Relaxed crystal structures

TeO3 (Imma), relaxed in r2SCAN:
{"group": "Imma", "cell": {"a": 5.323, "b": 7.237, "c": 5.055}, "sites": [["Te", "4a", 0, 0, 0], ["O", "4e", 0, 0.25, 0.1303], ["O", "8g", 0.25, -0.0675, 0.25]]}

Te3O7 (C2), relaxed in r2SCAN:
{"group": "C2", "cell": {"a": 8.713, "b": 9.583, "c": 4.598, "beta": 125.79}, "sites": [["Te", "2a", 0, 0, 0], ["Te", "4c", 0.2283, 0.2987, 0.1541], ["O", "2a", 0, 0.4003, 0], ["O", "4c", 0.1295, 0.1452, 0.3439], ["O", "4c", 0.1203, 0.8423, 0.3487], ["O", "4c", 0.7974, -0.0133, 0.0479]]}
